Relaxed point defects in NSrF2KCa (P3m1)

Each is one defect in a periodic cell, named by the atoms that it adds and removes. Nearby atoms may have rearranged, and its site needn't be the most stable one. Unless it was free, the lattice is the bulk crystal's, which may come from another functional.

K in place of one F atom (Ca9F17K10N9Sr9, charge +1, atomic moments summing to 0.7 μB), loosely relaxed in r2SCAN:
54
Lattice="-10.9711 0 0 -5.4855 -9.5012 0 -5.4855 3.1671 9.0838" pbc="T T T"
N -14.627 -6.341 0.03
N -7.319 -6.334 0.029
N -10.968 0.003 0.034
N -10.969 -6.268 0.099
N -12.743 -3.201 0.102
N -9.203 -3.206 0.101
Sr -5.492 -1.054 1.295
Sr -12.815 -7.402 1.433
Sr -9.125 -7.409 1.433
Sr -7.288 -4.233 1.433
Sr -3.683 -4.24 1.432
Sr -9.139 -1.038 1.431
Sr -1.831 -1.029 1.431
Sr -5.492 -7.386 1.464
Sr -10.976 -4.224 1.53
F -12.771 -5.257 3.095
F -9.176 -5.26 3.088
F -5.488 -5.18 3.066
F -10.975 -2.152 3.094
F -14.631 -2.111 3.053
F -7.318 -2.112 3.059
F -9.061 1.008 3.053
F -1.919 1.006 3.062
F -5.487 1.054 3.06
K -14.511 -6.27 4.629
K -7.439 -6.266 4.63
K -10.971 -0.136 4.623
K -10.972 -6.365 4.74
K -12.831 -3.151 4.742
K -9.117 -3.154 4.743
K -16.457 -3.105 4.686
K -14.682 -0.036 4.688
K -7.265 -0.031 4.685
F -10.976 -4.224 6.297
F -18.216 -4.128 6.338
F -14.695 -4.131 6.337
F -12.913 -1.053 6.34
F -9.027 -1.048 6.338
F -14.689 1.998 6.34
F -7.259 2.001 6.34
F -16.459 -1.061 6.385
K -10.972 2.109 7.145
Ca -20.13 -5.273 7.87
Ca -12.787 -5.275 7.878
Ca -16.456 -4.875 7.908
Ca -18.279 -2.11 7.927
Ca -14.637 -2.11 7.922
Ca -10.971 -2.131 7.879
Ca -13.152 0.848 7.91
Ca -8.792 0.848 7.906
Ca -16.457 1.048 7.926
N -18.274 -6.341 8.952
N -14.646 -6.347 8.955
N -10.97 0.018 8.956

K in place of one N atom (Ca9F18K10N8Sr9, charge +2), loosely relaxed in r2SCAN:
54
Lattice="-10.9711 0 0 -5.4855 -9.5012 0 -5.4855 3.1671 9.0838" pbc="T T T"
N -5.482 -3.171 0.048
N -7.331 -6.359 0.094
N -14.611 -6.345 0.106
N -12.775 -3.175 0.098
N -9.164 -3.178 0.106
N -7.319 0.017 0.094
N -3.656 0.015 0.108
N -10.969 -6.341 0.162
Sr -5.489 -7.325 1.506
Sr -7.287 -4.216 1.485
Sr -3.68 -4.209 1.49
Sr -9.081 -1.087 1.512
Sr -5.487 -1.088 1.489
Sr -1.889 -1.099 1.509
Sr -12.802 -7.393 1.587
Sr -9.136 -7.396 1.583
Sr -10.975 -4.221 1.582
F -16.466 -5.266 3.12
F -14.639 -2.129 3.122
F -7.297 -2.111 3.122
F -12.903 -5.226 3.161
F -9.042 -5.22 3.156
F -10.973 -2.101 3.162
F -5.487 0.936 3.155
F -12.782 1.04 3.157
F -9.166 1.042 3.162
K -10.971 -6.341 4.287
K -16.456 -3.168 4.747
K -18.209 -6.338 4.772
K -14.725 -6.326 4.764
K -12.849 -3.111 4.772
K -9.078 -3.092 4.764
K -14.597 -0.094 4.763
K -7.345 -0.063 4.778
K -10.974 -0.011 4.818
F -10.951 -4.021 6.217
F -14.488 1.992 6.214
F -7.464 2.056 6.216
F -18.2 -4.184 6.407
F -14.707 -4.19 6.41
F -16.461 -1.144 6.417
F -12.811 -1.072 6.439
F -9.124 -1.057 6.443
F -10.971 2.105 6.441
K -10.956 -6.313 7.026
Ca -10.974 -2.096 7.914
Ca -12.777 1.03 7.913
Ca -9.165 1.041 7.915
Ca -16.453 -5.283 7.999
Ca -13.226 -5.058 7.955
Ca -19.685 -5.021 7.961
Ca -18.282 -2.102 8.003
Ca -14.624 -2.112 7.998
Ca -16.45 0.584 7.956

K in place of one N atom (Ca9F18K10N8Sr9, charge +4), loosely relaxed in r2SCAN:
54
Lattice="-10.9711 0 0 -5.4855 -9.5012 0 -5.4855 3.1671 9.0838" pbc="T T T"
N -14.663 -6.425 0.036
N -7.276 -6.439 0.034
N -12.733 -3.091 0.035
N -9.2 -3.092 0.04
N -7.414 0.01 0.035
N -3.563 0.015 0.043
N -10.97 -6.338 0.059
N -5.484 -3.17 0.071
Sr -7.321 -4.234 1.435
Sr -3.648 -4.229 1.436
Sr -5.489 -1.047 1.438
Sr -12.802 -7.393 1.528
Sr -9.144 -7.388 1.532
Sr -10.968 -4.228 1.528
Sr -5.482 -7.188 1.609
Sr -8.969 -1.153 1.609
Sr -2.003 -1.158 1.608
F -16.459 -5.292 3.095
F -12.843 -5.257 3.124
F -9.098 -5.252 3.127
F -14.614 -2.109 3.094
F -7.329 -2.106 3.095
F -10.97 -2.011 3.076
F -12.706 1.002 3.07
F -9.24 0.999 3.079
F -5.49 1.006 3.125
K -16.457 -3.168 4.628
K -10.97 -6.335 4.672
K -18.291 -6.368 4.767
K -14.626 -6.365 4.762
K -12.77 -3.161 4.767
K -9.166 -3.156 4.767
K -14.605 0.014 4.763
K -7.336 0.019 4.768
K -10.975 -0.005 4.854
F -18.145 -4.148 6.313
F -14.767 -4.148 6.312
F -16.456 -1.219 6.315
F -12.848 -1.09 6.41
F -9.095 -1.079 6.413
F -10.966 2.159 6.41
F -10.951 -4.398 6.468
F -14.787 2.184 6.475
F -7.167 2.211 6.472
Ca -19.62 -4.991 7.723
Ca -13.295 -5.009 7.717
Ca -16.447 0.486 7.722
Ca -16.459 -5.276 7.937
Ca -18.274 -2.116 7.938
Ca -14.63 -2.121 7.94
Ca -10.972 -2.116 7.891
Ca -12.798 1.049 7.89
Ca -9.144 1.053 7.893
K -10.969 -6.332 8.233

K in place of one N atom (Ca9F18K10N8Sr9, charge +3, atomic moments summing to 0.4 μB), loosely relaxed in r2SCAN:
54
Lattice="-10.9711 0 0 -5.4855 -9.5012 0 -5.4855 3.1671 9.0838" pbc="T T T"
N -12.85 -9.481 0.053
N -14.635 -6.378 0.062
N -7.306 -6.395 0.05
N -10.968 -6.339 0.1
N -5.482 -3.172 0.074
N -12.756 -3.133 0.051
N -9.176 -3.145 0.062
N -3.617 0.014 0.064
Sr -5.488 -7.292 1.55
Sr -7.307 -4.226 1.467
Sr -3.657 -4.222 1.469
Sr -5.49 -1.063 1.467
Sr -12.802 -7.388 1.577
Sr -9.141 -7.394 1.576
Sr -10.974 -4.225 1.574
Sr -9.055 -1.106 1.55
Sr -1.915 -1.109 1.551
F -16.467 -5.307 3.098
F -12.843 -5.254 3.148
F -9.099 -5.254 3.142
F -14.601 -2.106 3.099
F -10.972 -2.096 3.148
F -7.336 -2.093 3.102
F -12.781 1.044 3.146
F -9.163 1.042 3.148
F -5.49 1.005 3.144
K -10.969 -6.335 4.595
K -16.456 -3.169 4.655
K -18.26 -6.353 4.778
K -14.671 -6.345 4.766
K -12.798 -3.14 4.78
K -9.126 -3.129 4.769
K -14.602 -0.037 4.766
K -10.971 -0.006 4.81
K -7.341 -0.013 4.782
F -18.15 -4.151 6.343
F -14.758 -4.155 6.341
F -10.939 -4.24 6.315
F -16.456 -1.209 6.344
F -14.657 2.085 6.312
F -7.31 2.155 6.315
F -12.812 -1.069 6.424
F -9.127 -1.065 6.427
F -10.97 2.12 6.423
K -10.963 -6.334 7.668
Ca -19.6 -4.967 7.831
Ca -13.322 -5.001 7.828
Ca -16.441 0.456 7.832
Ca -10.971 -2.096 7.903
Ca -12.78 1.04 7.908
Ca -9.163 1.046 7.904
Ca -16.46 -5.287 7.96
Ca -18.286 -2.105 7.968
Ca -14.618 -2.117 7.963

K in place of one Ca atom (Ca8F18K10N9Sr9, charge -1), loosely relaxed in r2SCAN:
54
Lattice="-10.9711 0 0 -5.4855 -9.5012 0 -5.4855 3.1671 9.0838" pbc="T T T"
N -14.621 -6.345 0.037
N -10.971 -6.336 0.026
N -7.318 -6.335 0.028
N -9.135 -3.173 0.023
N -10.969 0.002 0.041
N -7.321 0.003 0.043
N -9.135 -9.365 0.097
N -12.678 -3.239 0.098
N -5.61 -3.239 0.095
Sr -12.789 -7.389 1.439
Sr -5.49 -7.384 1.432
Sr -3.661 -4.187 1.373
Sr -9.144 -1.069 1.431
Sr -5.445 -1.077 1.372
Sr -1.864 -1.081 1.382
Sr -9.147 -7.385 1.46
Sr -10.957 -4.231 1.458
Sr -7.32 -4.236 1.464
F -9.142 -5.281 3.135
F -14.628 -2.113 3.138
F -16.45 -5.3 3.165
F -12.811 -5.293 3.158
F -10.958 -2.095 3.165
F -7.32 -2.092 3.155
F -12.776 1.062 3.164
F -9.146 1.053 3.164
F -5.506 1.056 3.164
K -18.338 -6.305 4.72
K -10.924 -6.304 4.715
K -16.464 -3.172 4.73
K -12.794 -3.17 4.734
K -9.135 -3.226 4.715
K -14.628 0.006 4.729
K -14.625 -6.338 4.766
K -10.97 0 4.772
K -7.318 0.002 4.768
F -16.618 -7.289 6.228
F -12.634 -7.294 6.232
F -9.14 -1.247 6.229
F -18.274 -4.222 6.325
F -14.631 -4.208 6.306
F -10.969 -4.218 6.316
F -16.444 -1.068 6.307
F -12.819 -1.064 6.311
F -14.635 2.104 6.318
K -9.144 1.053 7.562
Ca -20.116 -5.286 7.911
Ca -16.444 -5.271 7.919
Ca -12.811 -5.262 7.916
Ca -18.26 -2.11 7.913
Ca -14.63 -2.118 7.911
Ca -10.99 -2.12 7.922
Ca -16.443 1.033 7.922
Ca -12.807 1.036 7.915

Sr in place of one F atom (Ca9F17K9N9Sr10, charge +1), relaxed in r2SCAN:
54
Lattice="-10.9711 0 0 -5.4855 -9.5012 0 -5.4855 3.1671 9.0838" pbc="T T T"
N -14.627 -6.334 0.026
N -7.316 -6.334 0.024
N -10.972 0.001 0.026
N -10.972 -6.268 0.064
N -12.739 -3.203 0.063
N -9.206 -3.203 0.062
Sr -12.811 -7.404 1.411
Sr -9.133 -7.403 1.411
Sr -7.299 -4.226 1.41
Sr -3.675 -4.224 1.409
Sr -9.14 -1.044 1.41
Sr -1.836 -1.044 1.409
Sr -5.487 -7.392 1.465
Sr -10.973 -4.225 1.495
Sr -5.485 -1.054 1.569
F -12.771 -5.258 3.05
F -5.489 -5.17 3.008
F -9.053 1.003 3.005
F -1.924 1.002 3.006
F -9.177 -5.26 3.053
F -14.651 -2.102 3.067
F -10.975 -2.15 3.052
F -7.296 -2.099 3.062
F -5.49 1.033 3.064
K -14.548 -6.288 4.642
K -7.402 -6.286 4.645
K -10.972 -0.095 4.641
K -10.975 -6.339 4.702
K -12.804 -3.167 4.702
K -9.141 -3.166 4.701
K -16.459 -3.146 4.688
K -14.647 -0.01 4.689
K -7.299 -0.011 4.69
F -10.972 -4.225 6.318
F -16.454 -1.063 6.347
F -18.266 -4.026 6.354
F -14.648 -4.031 6.354
F -12.978 -1.145 6.356
F -8.961 -1.146 6.357
F -14.797 1.995 6.358
F -7.152 1.994 6.357
Ca -16.457 -4.746 7.744
Ca -13.262 0.781 7.744
Ca -8.684 0.781 7.745
Sr -10.972 2.109 7.806
Ca -20.145 -5.264 7.882
Ca -12.77 -5.265 7.883
Ca -10.971 -2.152 7.881
Ca -18.286 -2.115 7.902
Ca -14.629 -2.117 7.9
Ca -16.46 1.053 7.901
N -18.26 -6.35 8.994
N -14.657 -6.351 8.993
N -10.972 0.027 8.99

Sr in place of one F atom (Ca9F17K9N9Sr10, charge +3), loosely relaxed in r2SCAN:
54
Lattice="-10.9711 0 0 -5.4855 -9.5012 0 -5.4855 3.1671 9.0838" pbc="T T T"
N -14.613 -6.332 0.013
N -7.33 -6.336 0.012
N -10.972 -0.007 0.018
N -10.972 -6.253 0.134
N -12.732 -3.214 0.139
N -9.209 -3.208 0.135
Sr -12.818 -7.406 1.43
Sr -9.129 -7.403 1.435
Sr -5.486 -7.381 1.434
Sr -7.29 -4.246 1.433
Sr -3.693 -4.238 1.43
Sr -5.478 -1.055 1.434
Sr -9.153 -1.032 1.432
Sr -1.831 -1.033 1.428
Sr -10.966 -4.22 1.581
F -7.283 -2.092 3
F -3.688 -2.098 3.005
F -5.492 1.017 3.01
F -16.459 -5.277 3.144
F -12.853 -5.304 3.088
F -9.097 -5.299 3.099
F -10.974 -2.062 3.099
F -12.805 1.054 3.132
F -9.142 1.057 3.133
K -10.976 -6.369 4.717
K -18.383 -6.285 4.706
K -14.534 -6.284 4.706
K -12.836 -3.153 4.723
K -16.459 -3.084 4.66
K -9.108 -3.145 4.723
K -10.974 -0.106 4.697
K -14.701 -0.045 4.659
K -7.247 -0.045 4.661
F -10.969 -4.223 6.308
F -18.195 -4.113 6.317
F -14.723 -4.111 6.317
F -12.94 -1.04 6.313
F -9.005 -1.033 6.315
F -14.7 1.971 6.319
F -7.25 1.967 6.319
F -16.457 -1.06 6.409
Sr -10.971 2.103 7.503
Ca -12.764 -5.262 7.846
Ca -16.461 -4.731 7.839
Ca -13.286 0.777 7.828
Ca -8.659 0.776 7.837
Ca -20.145 -5.26 7.85
Ca -10.972 -2.153 7.861
Ca -18.265 -2.103 7.919
Ca -14.649 -2.102 7.923
Ca -16.459 1.035 7.927
N -18.188 -6.402 8.829
N -14.725 -6.393 8.824
N -10.977 0.119 8.834

Sr in place of one F atom (Ca9F17K9N9Sr10, charge -1, atomic moments summing to 1 μB), relaxed in r2SCAN:
54
Lattice="-10.9711 0 0 -5.4855 -9.5012 0 -5.4855 3.1671 9.0838" pbc="T T T"
N -14.628 -6.355 0.097
N -10.963 0.009 0.086
N -7.338 0.011 0.14
Sr -9.147 -7.411 1.37
Sr -12.637 -7.274 1.355
Sr -5.646 -7.302 1.359
Sr -10.99 -4.213 1.362
Sr -7.296 -4.217 1.368
Sr -3.67 -4.206 1.422
Sr -9.17 -1.249 1.355
Sr -5.475 -1.058 1.447
Sr -1.848 -1.052 1.429
F -9.154 -5.275 3.011
F -2.055 1.001 3.048
F -12.75 -5.084 3.056
F -5.543 -5.067 3.057
F -7.139 -2.284 3.06
F -11.11 -2.248 3.052
F -14.622 -2.122 3.137
Sr -9.12 1.048 3.135
F -5.266 0.999 3.064
K -18.276 -6.345 4.624
K -10.967 -6.341 4.634
K -9.125 -3.17 4.623
K -16.446 -3.176 4.786
K -12.795 -3.167 4.765
K -14.624 -0.014 4.778
K -14.604 -6.103 4.987
K -11.148 -0.146 4.994
K -7.124 -0.106 5.016
F -18.311 -4.244 6.34
F -10.948 -4.226 6.319
F -14.625 2.126 6.335
F -14.612 -4.069 6.411
F -16.322 -1.142 6.411
F -12.937 -1.146 6.406
F -16.735 -7.228 6.482
F -12.537 -7.243 6.462
F -9.138 -1.377 6.464
Ca -9.151 1.06 7.845
Ca -16.493 -5.302 7.884
Ca -12.77 -5.297 7.87
Ca -18.321 -2.124 7.873
Ca -14.622 -2.113 7.854
Ca -10.937 -2.135 7.881
Ca -16.459 1.097 7.871
Ca -12.804 1.1 7.88
Ca -20.11 -5.284 7.975
N -14.631 -6.33 9.024
N -16.445 -3.16 9.048
N -10.981 0.004 9.023
N -7.313 0.003 9.029
N -12.811 -3.165 9.056
N -14.629 -0.014 9.054

Sr in place of one F atom (Ca9F17K9N9Sr10, charge -3), loosely relaxed in r2SCAN:
54
Lattice="-10.9711 0 0 -5.4855 -9.5012 0 -5.4855 3.1671 9.0838" pbc="T T T"
N -14.625 -6.341 0.109
N -7.308 -0.005 0.054
Sr -9.137 -7.408 1.361
Sr -5.607 -7.397 1.381
Sr -12.67 -7.345 1.382
Sr -10.982 -4.21 1.36
Sr -7.303 -4.218 1.356
Sr -3.672 -4.22 1.446
Sr -9.182 -1.137 1.393
Sr -5.507 -1.074 1.444
Sr -1.776 -1.04 1.439
F -9.157 -5.3 3.001
F -12.729 -5.003 3.039
F -5.252 1.013 3.034
F -7.543 -8.421 3.068
F -5.589 -4.999 3.065
F -11.08 -2.362 3.085
F -7.137 -2.376 3.073
F -14.617 -2.099 3.133
Sr -9.157 1.056 3.2
K -18.281 -6.292 4.622
K -11.005 -6.334 4.611
K -9.112 -3.214 4.607
K -16.428 -3.157 4.809
K -12.815 -3.158 4.79
K -14.629 -0.006 4.767
K -14.573 -6.122 4.957
K -11.191 -0.122 4.989
K -7.113 -0.046 5.006
F -18.299 -4.223 6.338
F -10.95 -4.214 6.303
F -14.62 2.123 6.298
F -14.626 -4.078 6.43
F -9.135 -1.469 6.435
F -16.312 -1.14 6.42
F -12.96 -1.146 6.424
F -16.787 -7.199 6.462
F -12.514 -7.226 6.459
Ca -16.495 -5.304 7.88
Ca -12.756 -5.305 7.862
Ca -10.929 -2.155 7.904
Ca -18.323 -2.139 7.893
Ca -14.629 -2.11 7.869
Ca -16.447 1.109 7.87
Ca -12.818 1.111 7.899
Ca -9.136 1.07 7.864
Ca -20.108 -5.283 7.963
N -10.977 -6.34 9.036
N -10.97 -0.004 9.029
N -7.312 -0.008 9.04
N -14.629 -6.33 9.058
N -16.453 -3.173 9.064
N -12.808 -3.175 9.055
N -14.636 -0.014 9.061

Sr in place of one F atom (Ca9F17K9N9Sr10, charge +2, atomic moments summing to 0.5 μB), loosely relaxed in r2SCAN:
54
Lattice="-10.9711 0 0 -5.4855 -9.5012 0 -5.4855 3.1671 9.0838" pbc="T T T"
N -14.627 -6.334 0.01
N -7.316 -6.339 0.017
N -10.972 0.001 0.019
N -10.972 -6.26 0.091
N -12.735 -3.208 0.091
N -9.215 -3.208 0.091
Sr -12.823 -7.402 1.417
Sr -9.128 -7.404 1.418
Sr -7.292 -4.231 1.41
Sr -3.681 -4.24 1.42
Sr -9.139 -1.034 1.413
Sr -1.833 -1.035 1.414
Sr -5.481 -7.387 1.455
Sr -10.976 -4.227 1.529
Sr -5.49 -1.056 1.504
F -7.29 -2.096 3.037
F -3.687 -2.097 3.035
F -5.491 1.023 3.038
F -12.806 -5.281 3.08
F -9.14 -5.278 3.075
F -5.492 -5.21 3.065
F -10.973 -2.109 3.074
F -9.087 1.021 3.06
F -1.892 1.022 3.059
K -10.972 -6.356 4.707
K -14.55 -6.29 4.665
K -7.401 -6.29 4.668
K -12.818 -3.158 4.708
K -9.128 -3.158 4.71
K -16.457 -3.117 4.668
K -10.974 -0.096 4.663
K -14.672 -0.026 4.67
K -7.275 -0.028 4.67
F -10.974 -4.226 6.312
F -18.225 -4.072 6.332
F -14.687 -4.072 6.333
F -12.958 -1.087 6.336
F -8.983 -1.087 6.338
F -14.738 1.981 6.337
F -7.205 1.979 6.335
F -16.455 -1.061 6.362
Sr -10.973 2.11 7.717
Ca -16.457 -4.737 7.791
Ca -13.271 0.779 7.795
Ca -8.672 0.781 7.791
Ca -20.147 -5.263 7.866
Ca -12.768 -5.265 7.866
Ca -10.974 -2.151 7.867
Ca -18.28 -2.112 7.909
Ca -14.634 -2.112 7.912
Ca -16.46 1.049 7.91
N -18.244 -6.357 8.94
N -14.672 -6.361 8.942
N -10.967 0.049 8.942

Sr in place of one F atom (Ca9F17K9N9Sr10, charge -2, atomic moments summing to 1.5 μB), loosely relaxed in r2SCAN:
54
Lattice="-10.9711 0 0 -5.4855 -9.5012 0 -5.4855 3.1671 9.0838" pbc="T T T"
N -14.625 -6.368 0.07
N -10.951 0.011 0.061
N -7.335 0.012 0.062
Sr -9.144 -7.398 1.371
Sr -12.658 -7.317 1.382
Sr -5.624 -7.317 1.376
Sr -10.979 -4.224 1.367
Sr -7.307 -4.227 1.365
Sr -3.654 -4.227 1.424
Sr -9.145 -1.215 1.378
Sr -1.821 -1.051 1.434
Sr -5.487 -1.049 1.43
F -9.146 -5.275 3.016
F -5.555 -5.056 3.043
F -12.73 -5.048 3.048
F -11.133 -2.296 3.045
F -7.156 -2.297 3.036
F -5.245 1.01 3.045
F -2.062 1.011 3.045
F -14.629 -2.116 3.109
Sr -9.142 1.061 3.207
K -18.278 -6.337 4.633
K -10.982 -6.341 4.632
K -9.14 -3.157 4.626
K -16.446 -3.162 4.773
K -12.812 -3.16 4.776
K -14.627 -0.021 4.772
K -14.625 -6.101 4.983
K -11.168 -0.113 4.992
K -7.118 -0.111 4.997
F -18.292 -4.22 6.331
F -10.961 -4.223 6.324
F -14.629 2.104 6.327
F -14.628 -4.058 6.422
F -16.309 -1.148 6.419
F -12.944 -1.146 6.418
F -16.724 -7.239 6.476
F -9.142 -1.378 6.481
F -7.046 2.26 6.48
Ca -9.143 1.056 7.846
Ca -20.115 -5.286 7.929
Ca -16.498 -5.305 7.88
Ca -12.754 -5.302 7.878
Ca -18.329 -2.141 7.884
Ca -14.627 -2.112 7.87
Ca -10.925 -2.145 7.885
Ca -16.445 1.106 7.882
Ca -12.807 1.107 7.881
N -14.624 -6.332 9.036
N -10.973 0.001 9.036
N -7.31 0.002 9.034
N -16.456 -3.17 9.065
N -12.799 -3.172 9.063
N -14.627 -0.004 9.07

Sr in place of one N atom (Ca9F18K9N8Sr10, charge +1), loosely relaxed in r2SCAN:
54
Lattice="-10.9711 0 0 -5.4855 -9.5012 0 -5.4855 3.1671 9.0838" pbc="T T T"
N -5.484 -3.164 0.02
N -14.621 -6.35 0.057
N -7.322 -6.356 0.057
N -12.797 -3.186 0.11
N -9.151 -3.187 0.116
N -7.29 0.014 0.197
N -3.668 0.015 0.177
N -10.971 -6.322 0.261
Sr -5.48 -7.364 1.39
Sr -7.279 -4.216 1.454
Sr -3.692 -4.217 1.456
Sr -9.089 -1.109 1.522
Sr -5.485 -1.11 1.527
Sr -1.876 -1.107 1.511
Sr -12.831 -7.415 1.602
Sr -9.111 -7.418 1.597
Sr -10.975 -4.187 1.591
F -5.488 -5.279 3.017
F -5.487 0.889 2.963
F -8.923 -5.156 3.108
F -13.043 -5.143 3.116
F -14.649 -2.132 3.102
F -7.312 -2.134 3.122
F -12.706 1.05 3.103
F -9.224 1.051 3.122
F -10.973 -2.064 3.157
K -10.993 -6.271 3.892
K -18.132 -6.303 4.692
K -14.779 -6.295 4.704
K -16.463 -3.201 4.719
K -12.913 -3.075 4.78
K -9.068 -3.107 4.8
K -14.625 -0.018 4.787
K -10.97 0.025 4.822
K -7.307 -0.006 4.807
F -11.031 -4.426 5.751
F -9.168 -1.055 6.446
F -12.768 -1.043 6.45
F -19.616 -7.009 6.534
F -13.23 -7.022 6.502
F -18.151 -4.189 6.466
F -14.766 -4.192 6.468
F -16.462 -1.411 6.537
F -10.959 2.151 6.478
Sr -10.934 -6.533 6.729
Ca -10.973 -2.035 7.911
Ca -16.46 0.453 7.944
Ca -12.769 1.072 7.94
Ca -9.171 1.082 7.936
Ca -19.65 -5.115 7.981
Ca -13.232 -5.117 7.954
Ca -18.285 -2.154 8.004
Ca -14.631 -2.156 8.005
Ca -16.449 -5.284 8.052

Sr in place of one N atom (Ca9F18K9N8Sr10, charge +3), relaxed in r2SCAN:
54
Lattice="-10.9711 0 0 -5.4855 -9.5012 0 -5.4855 3.1671 9.0838" pbc="T T T"
N -11.085 -6.405 0.003
N -7.365 -6.409 0.081
N -9.228 -3.173 0.079
N -5.54 -3.201 0.074
N -12.838 -3.121 0.086
N -3.629 -0.056 0.084
Sr -9.224 -7.425 1.5
Sr -11.043 -4.277 1.496
Sr -7.375 -4.262 1.508
Sr -3.727 -4.245 1.476
Sr -5.536 -1.106 1.474
Sr -1.909 -1.103 1.538
Sr -5.561 -7.3 1.55
Sr -9.105 -1.168 1.554
Sr -12.877 -7.44 1.75
F -16.478 -5.319 3.136
F -12.885 -5.321 3.134
F -9.244 -5.333 3.123
F -14.671 -2.138 3.074
F -11.031 -2.139 3.113
F -7.362 -2.111 3.135
F -12.85 1.017 3.108
F -5.563 1 3.137
F -9.206 1.02 3.151
K -11.06 -6.39 4.725
K -16.43 -3.153 4.718
K -12.894 -3.179 4.738
K -14.68 -0.084 4.739
K -18.355 -6.455 4.753
K -14.669 -6.38 4.768
K -9.282 -3.172 4.755
K -11.04 -0.041 4.782
K -7.373 -0.023 4.766
F -7.336 -4.239 5.951
F -11.207 -4.304 6.345
F -14.806 1.934 6.346
F -14.66 -4.332 6.406
F -12.872 -1.108 6.411
F -16.564 -1.037 6.41
F -9.166 -0.996 6.398
F -10.925 2.058 6.4
F -7.352 2.072 6.394
Ca -16.144 -5.591 7.842
Sr -9.656 -5.584 7.807
Ca -7.431 -1.683 7.843
Ca -12.987 -5.219 7.874
Ca -14.694 -2.149 7.94
Ca -11.079 -2.117 7.924
Ca -16.503 0.857 7.879
Ca -12.854 0.962 7.922
Ca -9.188 1.028 7.922
Ca -18.322 -4.248 8.13
N -18.373 -6.324 9.071
N -9.172 -3.249 9.064

Sr in place of one N atom (Ca9F18K9N8Sr10, charge +5), loosely relaxed in r2SCAN:
54
Lattice="-10.9711 0 0 -5.4855 -9.5012 0 -5.4855 3.1671 9.0838" pbc="T T T"
N -3.744 -6.451 0.014
N -11.075 -6.395 0.005
N -1.847 -3.106 0.009
N -3.615 -0.053 0.013
N -7.449 -0.016 0.017
N -7.345 -6.421 0.106
N -9.233 -3.154 0.103
N -5.556 -3.215 0.084
Sr -9.233 -7.429 1.496
Sr -11.051 -4.283 1.503
Sr -7.397 -4.268 1.515
Sr -3.743 -4.271 1.47
Sr -2.004 -1.161 1.493
Sr -5.573 -1.117 1.472
Sr -5.559 -7.258 1.586
Sr -9.06 -1.189 1.583
Sr -12.89 -7.442 1.799
F -3.746 -2.164 3.01
F -11.064 -2.033 2.985
F -12.781 0.929 2.985
F -16.488 -5.334 3.1
F -9.243 -5.34 3.101
F -7.381 -2.109 3.108
F -9.26 0.985 3.135
F -12.884 -5.339 3.173
F -5.575 1.01 3.166
K -18.342 -6.549 4.666
K -14.735 -6.362 4.723
K -10.994 -6.352 4.724
K -12.938 -3.131 4.697
K -9.354 -3.118 4.669
K -14.667 -0.142 4.7
K -7.383 -0.075 4.726
K -16.597 -3.249 4.761
K -11.098 -0.075 4.804
F -7.708 -4.455 6.053
F -11.207 -4.119 6.315
F -14.643 1.848 6.319
F -14.737 -4.316 6.36
F -16.591 -1.11 6.365
F -9.164 -0.966 6.387
F -10.903 2.041 6.392
F -12.924 -1.133 6.462
F -11.633 -6.72 7.369
Sr -9.587 -5.54 7.545
Ca -16.186 -5.619 7.828
Ca -13.092 -5.053 7.795
Ca -7.474 -1.712 7.829
Ca -16.403 0.688 7.797
Ca -14.702 -2.164 7.939
Ca -11.1 -2.138 7.896
Ca -9.317 0.95 7.945
Ca -12.881 0.954 7.895
Ca -18.336 -4.25 8.23

Sr in place of one N atom (Ca9F18K9N8Sr10, charge -1), loosely relaxed in r2SCAN:
54
Lattice="-10.9711 0 0 -5.4855 -9.5012 0 -5.4855 3.1671 9.0838" pbc="T T T"
N -9.191 -9.476 0.003
N -14.622 -6.321 0.025
N -7.336 -6.312 0.016
N -12.786 -3.177 0.016
N -9.142 -3.2 0.015
N -10.984 -6.318 0.076
Sr -7.3 -4.212 1.406
Sr -3.675 -4.207 1.401
Sr -5.487 -1.084 1.407
Sr -12.834 -7.421 1.506
Sr -9.112 -7.413 1.499
Sr -10.961 -4.169 1.514
Sr -8.979 -1.136 1.539
Sr -5.491 -7.205 1.591
Sr -1.993 -1.142 1.553
F -12.829 -5.263 3.132
F -9.115 -5.266 3.14
F -16.463 -5.177 3.133
F -14.697 -2.183 3.127
F -7.249 -2.148 3.136
F -5.482 1.014 3.136
F -10.982 -2.264 3.289
F -12.867 1.101 3.252
F -9.034 1.113 3.276
K -18.235 -6.293 4.721
K -14.694 -6.272 4.714
K -16.463 -3.159 4.75
K -12.875 -3.167 4.732
K -9.074 -3.157 4.723
K -14.631 -0.104 4.696
K -7.289 -0.07 4.727
K -10.957 -0.022 4.745
K -10.974 -6.345 4.877
F -14.322 1.884 6.128
F -7.641 1.95 6.148
F -10.974 -3.889 6.179
F -18.223 -4.187 6.344
F -14.7 -4.186 6.35
F -16.447 -1.122 6.35
F -12.836 -1.097 6.336
F -9.083 -1.095 6.338
F -10.974 2.138 6.332
Ca -19.804 -5.116 7.818
Ca -13.098 -5.125 7.821
Ca -16.429 0.731 7.801
Ca -12.828 1.078 7.845
Ca -16.455 -5.246 7.932
Ca -10.978 -2.155 7.86
Ca -18.271 -2.112 7.932
Ca -14.642 -2.122 7.94
Ca -9.109 1.087 7.856
Sr -10.977 -6.309 9.043
N -18.239 -6.31 9.082
N -10.969 -0.003 9.08
